Relaxed structures from a DFT study of a Si dangling bond (backed by two N and one O) near the interface of Si4O5N2 on Si(001)

They can include metastable forms and reference structures, such as a clean host or a free molecule. Learned potentials proposed many of the starting structures, and made any amorphous part.

A reaction's end (FH6N22O54Si154, net moment 1 μB), relaxed in r2SCAN:
237
Lattice="11.5491 0 0 0 11.5491 0 -0.5436 -0.5228 28.8671" pbc="T T T"
O 10.91 7.287 0.162
O 0.393 11.342 0.296
O 3.302 11.317 0.326
Si 10.298 11.411 0.494
Si 2.19 3.548 0.648
Si 9.295 3.834 0.567
O 5.142 6.015 0.59
Si 4.944 11.246 0.627
Si 4.566 7.526 0.654
Si 5.191 3.272 0.823
Si 9.467 7.44 1.003
Si 2.266 7.578 1.013
Si 1.842 11.342 1.118
Si 9.557 1.78 1.807
O 5.548 8.061 1.841
Si 5.466 5.225 2.033
Si 1.787 5.515 2.017
Si 9.548 9.572 1.956
Si 5.482 1.449 2.135
Si 1.832 1.819 2.228
Si 9.374 5.507 2.225
Si 5.53 9.653 2.285
Si 1.813 9.413 2.375
Si 7.58 1.711 3.259
Si 11.348 1.85 3.407
Si 11.398 5.548 3.423
Si 7.385 5.595 3.412
Si 7.613 9.643 3.385
Si 3.643 5.55 3.5
Si 11.333 9.446 3.509
Si 3.691 1.715 3.627
Si 3.684 9.557 3.735
Si 7.492 3.64 4.73
Si 7.493 7.6 4.699
Si 7.578 -0.076 4.814
Si 11.35 7.489 4.806
Si 11.358 11.439 4.778
Si 3.693 3.677 4.91
Si 11.373 3.693 4.855
Si 3.693 7.503 4.868
Si 3.636 11.438 5.047
Si 9.402 7.522 6.131
Si 1.741 3.673 6.231
Si 5.639 3.662 6.21
Si 9.409 3.691 6.158
Si 1.73 7.524 6.18
Si 5.635 7.546 6.178
Si 1.662 11.425 6.248
Si 5.653 11.417 6.216
Si 9.472 11.433 6.188
Si 5.644 5.617 7.546
Si 9.414 5.62 7.535
Si 1.704 9.465 7.528
Si 5.612 9.472 7.545
Si 9.439 9.469 7.504
Si 1.72 1.771 7.606
Si 5.621 1.757 7.588
Si 9.449 1.784 7.565
Si 1.74 5.619 7.571
Si 3.674 1.744 8.914
Si 7.531 1.751 8.938
Si 3.693 5.624 8.909
Si 7.528 5.621 8.944
Si 11.35 5.623 8.919
Si 3.643 9.487 8.864
Si 7.533 9.481 8.904
Si 11.353 9.476 8.896
Si 11.361 1.771 8.951
Si 3.656 7.588 10.247
Si -0.178 -0.17 10.303
Si 3.655 -0.176 10.277
Si 7.52 -0.168 10.314
Si -0.177 3.687 10.286
Si 3.679 3.669 10.254
Si 7.517 3.673 10.271
Si -0.177 7.579 10.265
Si 7.527 7.574 10.274
Si 9.436 3.634 11.608
Si 1.766 3.651 11.63
Si 5.592 3.677 11.622
Si 1.744 7.553 11.648
Si 9.46 7.599 11.621
Si 5.578 7.653 11.603
Si 1.759 -0.178 11.68
Si 5.56 -0.167 11.655
Si 9.454 -0.162 11.673
Si 9.484 5.603 12.829
Si 5.531 5.688 12.84
Si 5.558 1.751 13.011
Si 9.441 1.752 13.048
Si 1.752 5.58 12.957
Si 1.741 1.748 13.052
Si 1.799 9.456 13.073
Si 5.61 9.517 13.104
Si 9.447 9.488 13.066
Si 7.517 5.76 14.022
Si -0.216 5.431 14.245
Si 3.689 5.667 14.306
Si -0.188 1.7 14.436
Si 7.478 1.717 14.373
Si 3.668 1.805 14.431
Si -0.156 9.412 14.394
Si 3.708 9.455 14.522
Si 7.554 9.622 14.502
Si 7.329 3.851 15.277
Si -0.129 7.357 15.524
Si 7.533 7.539 15.559
Si 3.606 3.8 15.743
Si -0.19 -0.246 15.807
Si 3.728 -0.106 15.813
Si -0.265 3.604 15.831
Si 3.724 7.47 15.87
Si 7.616 -0.02 16.051
Si 9.066 3.849 16.742
Si 5.62 4.433 16.789
Si 9.48 7.075 16.767
Si 5.784 6.786 16.906
Si 1.676 6.874 16.932
Si 1.74 0.165 17.025
H 1.722 1.664 17.038
Si 1.699 4.365 17.065
Si 5.575 -0.046 17.306
N 9.289 5.419 17.406
Si 9.673 -0.047 17.474
O 8.301 2.751 17.773
O 1.349 7.833 18.234
O 5.36 10.105 18.202
O 6.044 3.949 18.338
N 5.645 1.339 18.426
O 6.346 6.969 18.444
N 9.754 7.626 18.411
O 10.239 1.109 18.527
O 9.454 10.228 18.462
Si 6.899 2.591 18.602
O 1.978 3.702 18.551
Si 9.706 5.995 18.94
Si 1.838 -0.062 19.362
Si 9.378 8.931 19.422
O 11.136 5.438 19.457
O 3.406 8.66 19.531
Si 4.419 9.932 19.543
N 3.554 -0.11 19.609
Si 1.801 8.367 19.689
Si 4.536 1.312 19.791
Si 7.175 7.046 19.819
Si 10.862 1.317 20.032
N 1.04 1.479 19.951
Si 1.92 3.03 20.031
N 7.79 8.643 20.021
O 7.406 2.3 20.103
N 8.484 5.909 20.116
N 1.177 9.983 20.057
N 3.481 2.515 20.572
O 1.353 7.095 20.683
O 7.556 -0.322 20.808
Si 0.443 5.694 20.82
O 10.361 9.019 20.761
O 5.404 9.699 20.801
O 10.593 -0.012 20.904
O 10.142 2.498 20.887
F 6.055 6.767 20.9
O 1.321 4.286 20.974
Si 7.002 9.727 21.075
Si 7.048 1.168 21.232
Si -0.114 10.189 21.183
N 5.367 1.147 21.342
Si 9.006 5.64 21.733
N 10.743 5.861 22.028
H 2.9 0.512 22.088
Si 3.88 1.602 22.075
O 8.616 4.149 22.22
H 3.164 9.577 22.249
Si 9.249 2.666 22.257
O 7.998 1.639 22.451
O 8.109 6.697 22.565
O 7.3 9.258 22.607
O 0.513 10.372 22.678
Si 7.217 7.803 23.324
O 5.634 7.421 23.399
O 3.949 2.038 23.646
O 10.176 2.443 23.553
H 1.259 4.733 23.736
Si 10.953 6.158 23.719
O 10.793 7.744 24.066
Si 1 10.888 24.166
H 7.057 4.387 24.333
N 0.855 5.461 24.311
O 2.508 -0.069 24.371
O 3.219 8.081 24.355
O 9.643 5.529 24.463
O 0.051 0.556 24.634
Si 4.699 7.505 24.709
Si 3.578 1.035 24.916
Si 10.48 1.67 24.937
N 7.832 7.746 24.926
N 0.871 9.482 25.129
N 7.101 4.951 25.171
Si 8.379 6.082 25.321
Si 10.896 8.752 25.339
O 4.909 0.264 25.424
O 4.587 6.022 25.394
O 9.783 9.917 25.424
O 9.198 0.924 25.591
Si 2.187 8.5 25.556
N 5.371 8.617 25.836
O 10.989 2.789 25.974
Si 1.343 5.546 25.967
Si 7.054 8.827 26.041
N 7.267 10.549 26.025
O 3.025 1.949 26.132
Si 5.728 5.14 26.174
O 1.799 7.075 26.227
Si 8.894 11.017 26.235
O 2.47 4.466 26.395
Si 5.928 -0.085 26.656
O 10.869 7.911 26.716
O 2.95 9.38 26.665
N 5.093 3.666 26.795
N 8.863 6.148 26.947
Si 3.398 3.283 27.013
N -0.002 5.253 27.009
Si 4.445 9.102 27.182
O 6.489 1.294 27.3
Si -0.401 3.613 27.346
O 6.288 6.028 27.426
Si 10.452 6.507 27.424
O 7.452 8.377 27.558
O 9.226 11.014 27.828
Si 6.075 2.746 27.927
N 5.095 10.539 27.886
Si 7.622 6.79 27.952
O 0.719 2.824 28.192
O 4.366 7.887 28.228
O 9.887 3.591 28.324
O 7.428 3.442 28.477
H 1.203 7.303 28.526
N 3.185 2.978 28.728

A reaction's end (FH6N22O54Si154, net moment 1 μB), relaxed in HSE06:
237
Lattice="11.5491 0 0 0 11.5491 0 -0.5436 -0.5228 28.8671" pbc="T T T"
O 10.914 7.279 0.152
O 3.302 11.317 0.338
O 0.394 11.351 0.323
Si 10.302 11.414 0.52
Si 9.303 3.829 0.572
O 5.15 6.028 0.611
Si 4.942 11.246 0.629
Si 2.199 3.563 0.665
Si 4.576 7.538 0.669
Si 5.182 3.288 0.832
Si 9.477 7.442 0.995
Si 2.277 7.584 1.037
Si 1.847 11.35 1.134
Si 9.569 1.785 1.828
O 5.557 8.075 1.851
Si 5.468 5.237 2.05
Si 1.802 5.523 2.043
Si 9.559 9.571 1.97
Si 5.482 1.457 2.136
Si 1.845 1.828 2.241
Si 9.384 5.512 2.225
Si 5.534 9.664 2.297
Si 1.819 9.422 2.393
Si 7.584 1.718 3.267
Si 11.36 1.858 3.422
Si 7.395 5.599 3.421
Si 11.404 5.556 3.435
Si 7.62 9.649 3.395
Si 3.652 5.561 3.523
Si 11.34 9.452 3.526
Si 3.702 1.722 3.64
Si 3.691 9.566 3.75
Si 7.499 3.645 4.739
Si 7.501 7.606 4.708
Si 7.585 -0.068 4.822
Si 11.357 7.494 4.821
Si 11.365 11.447 4.79
Si 3.703 3.684 4.925
Si 11.38 3.702 4.868
Si 3.7 7.514 4.885
Si 3.643 11.447 5.062
Si 9.407 7.531 6.142
Si 9.479 -0.106 6.197
Si 1.748 3.683 6.244
Si 5.648 3.671 6.223
Si 9.415 3.699 6.168
Si 1.736 7.533 6.194
Si 5.645 7.555 6.19
Si 5.662 11.425 6.226
Si 1.668 -0.114 6.261
Si 9.42 5.628 7.545
Si 1.709 9.475 7.54
Si 9.446 9.479 7.513
Si 1.724 1.781 7.619
Si 5.63 1.766 7.599
Si 9.456 1.792 7.576
Si 1.747 5.628 7.584
Si 5.651 5.627 7.556
Si 5.621 9.482 7.556
Si 3.682 1.754 8.924
Si 7.539 1.76 8.948
Si 3.701 5.635 8.918
Si 11.355 5.633 8.929
Si 3.651 9.498 8.872
Si 7.541 9.492 8.913
Si 11.358 9.487 8.907
Si 11.365 1.781 8.965
Si 7.535 5.632 8.953
Si -0.174 -0.16 10.317
Si 3.662 -0.167 10.286
Si 7.527 -0.159 10.324
Si -0.174 3.7 10.298
Si 3.688 3.68 10.261
Si 7.524 3.684 10.277
Si -0.173 7.589 10.274
Si 3.662 7.599 10.255
Si 7.534 7.585 10.283
Si 1.775 3.664 11.635
Si 5.601 3.688 11.629
Si 9.437 3.651 11.62
Si 9.464 7.612 11.631
Si 5.584 7.666 11.609
Si 1.766 -0.167 11.689
Si 5.567 -0.158 11.665
Si 9.456 -0.152 11.688
Si 1.75 7.564 11.654
Si 9.479 5.622 12.844
Si 5.538 5.7 12.843
Si 5.566 1.763 13.016
Si 1.759 5.593 12.961
Si 1.75 1.762 13.057
Si 9.444 1.767 13.056
Si 1.806 9.465 13.081
Si 5.618 9.526 13.114
Si 9.447 9.497 13.08
Si 7.511 5.786 14.043
Si -0.212 5.445 14.245
Si 3.699 5.676 14.306
Si -0.18 1.719 14.435
Si 7.482 1.731 14.381
Si 3.677 1.818 14.434
Si -0.151 9.426 14.398
Si 3.715 9.461 14.528
Si 7.555 9.627 14.523
Si 7.328 3.869 15.283
Si -0.124 7.368 15.525
Si 7.521 7.548 15.602
Si 3.615 3.814 15.742
Si -0.18 -0.225 15.802
Si 3.735 -0.095 15.813
Si -0.265 3.623 15.828
Si 3.739 7.47 15.87
Si 7.621 -0.007 16.057
Si 9.065 3.865 16.745
Si 5.625 4.449 16.799
Si 9.485 7.081 16.769
Si 1.689 6.877 16.919
Si 1.749 0.193 17.018
H 1.732 1.693 17.012
Si 5.774 6.799 16.973
Si 1.703 4.374 17.056
Si 5.576 -0.032 17.313
N 9.293 5.431 17.413
Si 9.686 -0.031 17.471
O 8.297 2.759 17.764
O 1.387 7.836 18.224
O 5.359 10.119 18.204
O 6.041 3.946 18.337
N 5.646 1.347 18.428
N 9.768 7.638 18.403
O 9.488 10.234 18.441
O 10.243 1.117 18.534
O 1.974 3.715 18.541
O 6.26 6.981 18.545
Si 6.901 2.596 18.602
Si 9.706 6.016 18.944
Si 1.849 -0.045 19.354
Si 9.4 8.945 19.41
O 11.136 5.459 19.458
Si 4.426 9.947 19.545
N 3.562 -0.099 19.608
O 3.42 8.672 19.558
Si 1.816 8.375 19.679
Si 4.538 1.327 19.792
N 1.048 1.491 19.941
Si 7.146 7.076 19.908
Si 10.874 1.317 20.034
Si 1.924 3.046 20.021
N 7.812 8.687 20.008
N 1.197 9.992 20.042
O 7.414 2.304 20.097
N 8.499 5.934 20.127
N 3.48 2.526 20.559
O 1.362 7.109 20.675
O 10.39 9.026 20.744
O 7.551 -0.301 20.837
Si 0.449 5.711 20.812
O 5.409 9.705 20.803
O 10.621 -0.014 20.903
O 10.153 2.481 20.906
O 1.322 4.302 20.962
Si 7.008 9.745 21.068
Si 7.042 1.193 21.237
Si -0.086 10.19 21.171
N 5.364 1.17 21.338
Si 9.021 5.641 21.729
N 10.753 5.887 22.027
H 2.901 0.548 22.085
Si 3.882 1.637 22.071
O 8.655 4.152 22.218
F 5.155 4.952 22.243
Si 9.258 2.662 22.268
O 7.989 1.662 22.456
H 5.289 5.83 22.535
O 8.066 6.672 22.547
O 7.278 9.252 22.604
O 0.553 10.362 22.663
Si 7.218 7.802 23.31
O 5.621 7.37 23.364
O 3.957 2.044 23.649
O 10.167 2.428 23.573
H 1.309 4.801 23.702
Si 10.956 6.168 23.717
O 10.786 7.75 24.078
Si 1.014 10.883 24.155
H 7.031 4.409 24.316
N 0.848 5.461 24.312
O 3.228 8.073 24.345
O 2.513 -0.061 24.365
O 9.635 5.544 24.442
O 0.048 0.534 24.621
Si 4.701 7.501 24.712
Si 3.587 1.04 24.91
Si 10.489 1.652 24.947
N 7.812 7.744 24.911
N 0.883 9.475 25.12
N 7.104 4.949 25.166
Si 8.376 6.084 25.309
O 4.91 0.258 25.423
O 4.606 6.024 25.395
Si 10.909 8.751 25.351
Si 2.193 8.487 25.549
O 9.784 9.899 25.465
O 9.217 0.907 25.617
N 5.375 8.62 25.822
O 11.013 2.759 25.988
Si 1.344 5.537 25.962
Si 7.056 8.832 26.034
N 7.27 10.551 26.037
O 3.045 1.95 26.134
Si 5.741 5.136 26.179
O 1.814 7.062 26.221
Si 8.9 11.009 26.266
O 2.473 4.46 26.389
Si 5.922 -0.086 26.658
O 10.901 7.901 26.72
O 2.957 9.361 26.658
N 5.098 3.672 26.806
N 8.872 6.163 26.929
Si 3.403 3.285 27.014
N -0.003 5.242 26.998
Si 4.45 9.096 27.182
O 6.468 1.292 27.311
Si -0.401 3.604 27.35
O 6.306 6.02 27.428
Si 10.461 6.502 27.417
O 7.451 8.373 27.545
Si 6.069 2.745 27.94
Si 7.635 6.793 27.941
N 5.091 10.533 27.886
O 9.22 11.008 27.858
O 0.708 2.841 28.228
O 4.377 7.889 28.235
O 9.871 3.585 28.306
O 7.422 3.419 28.506
H 1.212 7.289 28.548
N 3.184 2.992 28.73

A reaction's end (FH6N22O54Si154, net moment 1 μB), relaxed in HSE06:
237
Lattice="11.5491 0 0 0 11.5491 0 -0.5436 -0.5228 28.8671" pbc="T T T"
O 10.919 7.294 0.167
O 3.306 11.329 0.347
O 0.395 11.359 0.325
Si 10.303 11.427 0.517
Si 9.303 3.843 0.584
O 5.154 6.039 0.615
Si 4.945 11.257 0.64
Si 2.201 3.57 0.655
Si 4.575 7.546 0.685
Si 5.191 3.299 0.831
Si 9.478 7.453 1.004
Si 2.275 7.592 1.04
Si 1.847 11.358 1.136
Si 9.568 1.795 1.83
O 5.55 8.079 1.874
Si 1.797 5.528 2.034
Si 9.557 9.584 1.969
Si 5.485 1.47 2.139
Si 5.47 5.245 2.052
Si 1.844 1.838 2.237
Si 9.378 5.524 2.235
Si 5.534 9.672 2.306
Si 1.819 9.431 2.394
Si 7.585 1.727 3.268
Si 11.36 1.867 3.42
Si 7.392 5.611 3.426
Si 11.405 5.563 3.43
Si 7.621 9.659 3.396
Si 3.647 5.568 3.515
Si 11.338 9.462 3.524
Si 3.7 1.733 3.636
Si 3.688 9.576 3.753
Si 7.499 3.655 4.737
Si 7.501 7.616 4.707
Si 7.585 -0.058 4.822
Si 11.358 7.501 4.813
Si 11.365 11.456 4.788
Si 3.701 3.694 4.918
Si 11.382 3.711 4.862
Si 3.698 7.519 4.878
Si 3.643 -0.09 5.06
Si 9.41 7.534 6.134
Si 9.479 -0.097 6.196
Si 1.748 3.691 6.237
Si 5.645 3.68 6.214
Si 9.418 3.708 6.16
Si 1.736 7.538 6.187
Si 5.642 7.56 6.183
Si 5.662 11.435 6.224
Si 1.668 -0.106 6.257
Si 9.423 5.634 7.538
Si 1.711 9.479 7.531
Si 5.619 9.485 7.545
Si 9.448 9.48 7.502
Si 1.725 1.791 7.61
Si 5.627 1.78 7.59
Si 9.458 1.806 7.568
Si 1.747 5.634 7.577
Si 5.65 5.632 7.55
Si 3.681 1.765 8.915
Si 7.539 1.78 8.935
Si 3.7 5.641 8.913
Si 7.537 5.632 8.942
Si 11.357 5.64 8.923
Si 3.651 9.501 8.862
Si 7.542 9.483 8.896
Si 11.36 9.491 8.895
Si 11.368 1.791 8.953
Si 3.66 7.604 10.248
Si -0.17 -0.153 10.296
Si 3.664 -0.16 10.267
Si 7.53 -0.154 10.276
Si -0.169 3.706 10.29
Si 3.687 3.688 10.258
Si 7.526 3.696 10.282
Si -0.171 7.596 10.266
Si 7.531 7.577 10.273
Si 5.587 -0.158 11.618
Si 9.447 -0.151 11.642
Si 1.775 3.675 11.633
Si 5.596 3.696 11.631
Si 9.45 3.651 11.618
Si 9.463 7.605 11.617
Si 5.582 7.656 11.601
Si 1.768 -0.161 11.668
Si 1.748 7.577 11.652
Si 9.503 5.62 12.847
Si 5.513 5.702 12.863
Si 5.589 1.744 12.982
Si 9.442 1.745 13.028
Si 1.756 1.764 13.039
Si 1.754 5.606 12.963
Si 9.432 9.508 13.032
Si 1.805 9.484 13.072
Si 5.635 9.539 13.068
Si 7.518 5.782 14.01
Si -0.192 5.472 14.277
Si 3.662 5.711 14.345
Si -0.186 1.694 14.401
Si 7.489 1.73 14.369
Si 3.706 1.809 14.387
Si -0.183 9.463 14.351
Si 3.748 9.515 14.48
Si 7.558 9.641 14.492
Si 7.331 3.875 15.263
Si -0.156 7.436 15.508
Si 7.533 7.552 15.546
Si 3.657 3.779 15.701
Si -0.167 -0.232 15.809
Si 3.734 -0.073 15.813
Si 11.241 3.589 15.779
Si 3.759 7.572 15.85
Si 7.622 -0.003 16.047
Si 9.057 3.87 16.736
Si 5.632 4.453 16.788
Si 9.47 7.096 16.767
Si 5.79 6.812 16.904
Si 1.683 7.225 16.907
H 1.763 1.788 16.966
Si 1.736 3.311 16.978
Si 1.779 11.195 17.039
Si 5.575 -0.022 17.311
H 1.756 5.797 17.328
N 9.304 5.436 17.4
Si 9.687 -0.032 17.469
O 8.297 2.764 17.754
O 1.306 8.108 18.229
O 5.363 10.133 18.209
O 6.053 3.964 18.329
N 5.646 1.365 18.425
O 6.376 6.995 18.431
N 9.736 7.644 18.408
O 9.46 10.242 18.449
O 10.24 1.12 18.531
Si 6.904 2.606 18.595
O 1.986 3.676 18.559
Si 9.708 6.015 18.938
Si 1.849 -0.044 19.372
Si 9.385 8.956 19.422
O 11.13 5.462 19.459
N 3.567 -0.074 19.602
O 3.417 8.696 19.581
Si 4.428 9.967 19.551
Si 1.805 8.448 19.718
Si 4.547 1.34 19.798
Si 7.19 7.074 19.814
N 1.046 1.487 19.934
Si 10.868 1.329 20.031
N 7.799 8.672 20.029
O 7.423 2.311 20.088
Si 1.928 3.034 20.053
N 8.492 5.935 20.121
N 1.214 10.044 20.154
N 3.484 2.523 20.599
O 1.361 7.122 20.634
O 10.38 9.057 20.748
O 7.57 -0.301 20.831
Si 0.455 5.725 20.801
O 5.412 9.744 20.809
O 10.594 0.017 20.92
O 10.166 2.512 20.895
F 6.061 6.791 20.882
O 1.332 4.314 20.958
Si 7.008 9.752 21.085
Si 7.065 1.193 21.228
Si -0.113 10.227 21.219
N 5.386 1.18 21.337
Si 9.027 5.67 21.735
N 10.765 5.904 22.026
H 2.944 0.494 22.098
Si 3.9 1.604 22.085
O 8.66 4.174 22.218
Si 9.272 2.685 22.262
O 8.006 1.679 22.444
O 8.115 6.715 22.566
O 7.301 9.27 22.612
O 0.478 10.402 22.725
Si 7.221 7.817 23.327
O 5.639 7.439 23.407
O 10.18 2.438 23.566
O 3.968 2.04 23.653
H 1.286 4.779 23.726
Si 10.965 6.186 23.721
O 10.808 7.766 24.086
Si 0.997 10.911 24.2
H 7.072 4.403 24.342
N 0.858 5.477 24.318
O 2.506 -0.044 24.377
O 3.231 8.099 24.367
O 9.649 5.56 24.454
O 0.06 0.576 24.686
Si 4.71 7.521 24.719
Si 3.588 1.046 24.924
N 7.834 7.762 24.929
Si 10.475 1.681 24.96
N 7.116 4.969 25.176
N 0.885 9.498 25.153
Si 8.389 6.105 25.319
O 4.907 0.262 25.436
O 4.609 6.037 25.401
Si 10.912 8.768 25.363
O 9.792 9.923 25.463
O 9.198 0.926 25.607
Si 2.2 8.509 25.569
N 5.378 8.626 25.854
O 10.966 2.804 25.997
Si 1.349 5.557 25.971
N 7.271 10.56 26.046
O 3.049 1.97 26.136
Si 7.06 8.839 26.05
Si 5.746 5.157 26.182
O 1.81 7.082 26.232
Si 8.899 11.026 26.263
O 2.479 4.479 26.394
Si 5.924 -0.079 26.669
O 10.892 7.921 26.733
O 2.961 9.377 26.685
N 5.107 3.687 26.806
N 8.88 6.169 26.943
Si 3.411 3.305 27.017
N 0.007 5.263 27.014
Si 4.456 9.107 27.202
O 6.47 1.304 27.311
Si -0.4 3.629 27.363
O 6.31 6.036 27.435
Si 10.466 6.52 27.431
O 7.464 8.387 27.562
Si 6.078 2.759 27.938
Si 7.641 6.804 27.95
N 5.098 10.546 27.903
O 9.227 11.033 27.854
O 0.722 2.846 28.207
O 4.38 7.907 28.262
O 9.898 3.617 28.353
O 7.439 3.426 28.494
H 1.219 7.305 28.548
N 3.193 3.005 28.731
